Relaxed crystal structures

KCl4 (I41/amd), relaxed in r2SCAN+rVV10:
{"group": "I4_1/amd", "origin": 2, "cell": {"a": 4.808, "c": 24.771}, "sites": [["K", "4a", 0, 0.75, 0.125], ["Cl", "16h", 0, 0.0025, 0.3062]]}

BaCl4 (I41/amd), relaxed in r2SCAN+rVV10:
{"group": "I4_1/amd", "origin": 2, "cell": {"a": 5.319, "c": 18.576}, "sites": [["Ba", "4a", 0, 0.75, 0.125], ["Cl", "16h", 0, -0.0021, 0.3005]]}

SiS4 (I-42d), relaxed in r2SCAN+rVV10:
{"group": "I-42d", "cell": {"a": 9.322, "c": 5.511}, "sites": [["Si", "4a", 0, 0, 0], ["S", "16e", 0.0664, 0.1635, 0.2467]]}

BS4 (I41/amd), relaxed in r2SCAN+rVV10:
{"group": "I4_1/amd", "origin": 2, "cell": {"a": 8.911, "c": 5.406}, "sites": [["B", "4a", 0, 0.75, 0.125], ["S", "16h", 0, 0.91, 0.8867]]}
